Relaxed structures from a DFT study of the reaction RhCl* → Rh* + Cl* on Rh(211) precovered with 7.5 O per nm²

They can include metastable forms and reference structures, such as a clean host or a free molecule. Learned potentials proposed many of the starting structures, and made any amorphous part.

A slab (O8Rh72), relaxed in rev-vdW-DF2 with the first 36 atoms held:
80
Lattice="10.4379 0 0 -2.0876 10.227 0 0 0 25" pbc="T T F"
Rh 9.394 0.852 6
Rh 7.307 2.557 6
Rh 5.219 4.261 6
Rh 3.131 5.966 6
Rh 1.044 7.67 6
Rh -1.044 9.375 6
Rh 3.479 0 6.778
Rh 1.392 1.704 6.778
Rh -0.696 3.409 6.778
Rh 7.654 5.114 6.778
Rh 5.567 6.818 6.778
Rh 3.479 8.523 6.778
Rh 5.915 0.852 7.556
Rh 3.827 2.557 7.556
Rh 1.74 4.261 7.556
Rh -0.348 5.966 7.556
Rh 8.002 7.67 7.556
Rh 5.915 9.375 7.556
Rh 0 0 8.334
Rh 8.35 1.704 8.334
Rh 6.263 3.409 8.334
Rh 4.175 5.114 8.334
Rh 2.088 6.818 8.334
Rh 0 8.523 8.334
Rh 2.436 0.852 9.112
Rh 0.348 2.557 9.112
Rh 8.698 4.261 9.112
Rh 6.611 5.966 9.112
Rh 4.523 7.67 9.112
Rh 2.436 9.375 9.112
Rh 6.959 0 9.89
Rh 4.871 1.704 9.89
Rh 2.783 3.409 9.89
Rh 0.696 5.114 9.89
Rh -1.392 6.818 9.89
Rh 6.959 8.523 9.89
Rh 5.218 4.254 10.632
Rh 1.04 7.662 10.632
Rh -1.057 9.388 10.633
Rh 9.368 0.848 10.657
Rh 7.299 2.541 10.705
Rh 3.129 5.946 10.667
Rh 1.367 1.694 11.422
Rh 9.723 3.392 11.399
Rh 7.658 5.107 11.43
Rh 5.553 6.809 11.43
Rh 3.481 8.516 11.388
Rh 1.373 10.216 11.402
Rh 5.893 0.837 12.182
Rh 3.829 2.542 12.152
Rh 1.748 4.258 12.189
Rh -0.344 5.99 12.186
Rh 8.021 7.655 12.191
Rh 5.891 9.356 12.198
Rh 0.059 0.026 12.963
Rh 6.27 3.431 13.025
Rh 2.085 6.808 12.97
Rh -0.01 8.545 12.963
Rh 4.144 5.096 13.073
Rh 8.228 1.643 13.211
Rh 2.368 9.303 13.643
Rh 2.454 0.818 13.741
Rh 0.342 2.6 13.75
Rh 8.721 4.249 13.784
Rh 6.648 5.997 13.792
Rh 4.453 7.618 13.753
O 9.392 0.443 14.535
Rh 2.767 3.371 14.482
O 5.441 4.549 14.49
Rh 0.804 5.082 14.518
Rh 5.028 1.609 14.606
Rh 6.99 8.742 14.562
Rh -1.322 6.929 14.658
O 6.954 1.493 14.905
Rh 4.477 9.816 15.092
O -0.5 3.659 15.215
O 3.221 1.685 15.369
O 0.349 6.694 15.437
O 7.312 7.007 15.378
O 4.424 8.033 15.614
